Relaxed surfaces of ErPt2 (Fd-3m)

Miller indices refer to the conventional cell with roughly a = 7.6 Å. A slab's termination, or an adsorbate's site, needn't be the most stable one. Unless it was free, the lattice is the bulk crystal's, which may come from another functional.

A (110) slab (6 Er and 12 Pt atoms), relaxed in RPBE with the first 6 atoms held:
18
Lattice="5.453 0 0 0 7.7117 0 0 0 22.0962" pbc="T T F"
Pt 4.09 1.928 10.366
Pt 1.363 5.784 10.366
Pt 0 0 11.73
Pt 2.726 0 11.73
Er 1.363 2.892 11.73
Er 4.09 4.82 11.73
Pt 4.09 1.461 7.763
Pt 1.363 6.251 7.763
Er 1.363 1.066 8.901
Er 4.09 6.646 8.901
Pt 0 3.856 9.09
Pt 2.726 3.856 9.09
Pt 4.09 1.631 13.425
Pt 1.363 6.081 13.425
Pt 0 3.856 14.08
Pt 2.726 3.856 14.08
Er 1.363 1.076 14.355
Er 4.09 6.636 14.355

A (110) slab (6 Er and 12 Pt atoms), relaxed in RPBE with the first 8 atoms held:
18
Lattice="5.453 0 0 0 7.7117 0 0 0 22.0962" pbc="T T F"
Pt 4.09 1.461 6.513
Pt 1.363 6.251 6.513
Er 1.363 1.066 7.651
Er 4.09 6.646 7.651
Pt 0 3.856 7.84
Pt 2.726 3.856 7.84
Pt 4.09 1.928 9.116
Pt 1.363 5.784 9.116
Pt 0 0 10.432
Pt 2.726 0 10.432
Er 1.363 2.91 10.352
Er 4.09 4.802 10.352
Pt 4.09 1.626 12.127
Pt 1.363 6.085 12.127
Pt 0 3.856 12.74
Pt 2.726 3.856 12.74
Er 1.363 1.094 13.033
Er 4.09 6.617 13.033

A (110) slab with O added as an adsorbate (6 Er, 1 O and 12 Pt atoms), relaxed in RPBE with the first 8 atoms held:
19
Lattice="5.453 0 0 0 7.7117 0 0 0 22.0962" pbc="T T F"
Pt 4.09 1.461 6.513
Pt 1.363 6.251 6.513
Er 1.363 1.066 7.651
Er 4.09 6.646 7.651
Pt 0 3.856 7.84
Pt 2.726 3.856 7.84
Pt 4.09 1.928 9.116
Pt 1.363 5.784 9.116
Pt 2.587 0.095 10.442
Er 1.335 2.873 10.423
Er 4.064 4.835 10.414
Pt 5.312 7.616 10.399
Pt 4.121 1.782 11.918
Pt 1.316 5.939 11.928
Pt -0.001 3.854 12.843
Pt 2.727 3.863 12.805
Er 1.523 1.079 13.285
Er 3.915 6.644 13.264
O 2.741 0.019 14.513

A (110) slab (6 Er and 12 Pt atoms), relaxed in RPBE with the first 8 atoms held:
18
Lattice="5.453 0 0 0 7.7117 0 0 0 22.0962" pbc="T T F"
Pt 4.09 1.461 6.513
Pt 1.363 6.251 6.513
Er 1.363 1.066 7.651
Er 4.09 6.646 7.651
Pt 0 3.856 7.84
Pt 2.726 3.856 7.84
Pt 4.09 1.928 9.116
Pt 1.363 5.784 9.116
Pt 2.471 0.184 10.423
Er 1.292 2.929 10.351
Er 4.018 4.783 10.351
Pt 5.198 7.527 10.423
Pt 4.074 1.625 12.104
Pt 1.347 6.085 12.103
Pt 0.01 3.842 12.747
Pt 2.736 3.87 12.748
Er 1.347 1.107 13.032
Er 4.074 6.605 13.033

A (110) slab with CO added as an adsorbate (1 C, 6 Er, 1 O and 12 Pt atoms), relaxed in RPBE with the first 10 atoms held:
20
Lattice="5.453 0 0 0 7.7117 0 0 0 22.0962" pbc="T T F"
Er 1.363 1.076 6.491
Er 4.09 6.636 6.491
Pt 0 3.856 6.766
Pt 2.726 3.856 6.766
Pt 4.09 1.631 7.421
Pt 1.363 6.081 7.421
Pt 0 0 9.116
Pt 2.726 0 9.116
Er 1.363 2.892 9.116
Er 4.09 4.82 9.116
Pt 1.363 5.665 10.246
Pt 4.089 1.874 10.468
Pt 2.732 3.863 11.691
Pt 5.451 3.86 11.691
Er 1.365 1.118 11.941
Er 4.091 6.693 11.869
Pt 1.364 6.209 12.863
Pt 4.09 1.725 13.102
C 4.091 1.223 14.91
O 4.091 0.914 16.029

A (110) slab with CO added as an adsorbate (1 C, 6 Er, 1 O and 12 Pt atoms), relaxed in RPBE with the first 10 atoms held:
20
Lattice="5.453 0 0 0 7.7117 0 0 0 22.0962" pbc="T T F"
Er 1.363 1.076 6.491
Er 4.09 6.636 6.491
Pt 0 3.856 6.766
Pt 2.726 3.856 6.766
Pt 4.09 1.631 7.421
Pt 1.363 6.081 7.421
Pt 0 0 9.116
Pt 2.726 0 9.116
Er 1.363 2.892 9.116
Er 4.09 4.82 9.116
Pt 4.045 2.033 10.349
Pt 1.391 5.674 10.328
Pt 0.032 3.829 11.727
Er 1.453 1.076 11.793
Pt 2.758 3.896 11.792
Er 4.096 6.615 11.799
Pt 4.4 1.383 13.023
Pt 1.156 6.295 13.017
C 0.063 7.701 14.165
O 0.072 0.002 15.362

A (110) slab (6 Er and 12 Pt atoms), relaxed in RPBE with the first 10 atoms held:
18
Lattice="5.453 0 0 0 7.7117 0 0 0 22.0962" pbc="T T F"
Er 1.363 1.076 6.491
Er 4.09 6.636 6.491
Pt 0 3.856 6.766
Pt 2.726 3.856 6.766
Pt 4.09 1.631 7.421
Pt 1.363 6.081 7.421
Pt 0 0 9.116
Pt 2.726 0 9.116
Er 1.363 2.892 9.116
Er 4.09 4.82 9.116
Pt 4.09 2.051 10.286
Pt 1.363 5.661 10.284
Pt 0.001 3.857 11.746
Pt 2.727 3.858 11.746
Er 1.364 1.073 11.907
Er 4.091 6.647 11.902
Pt 4.091 1.519 12.927
Pt 1.364 6.199 12.924
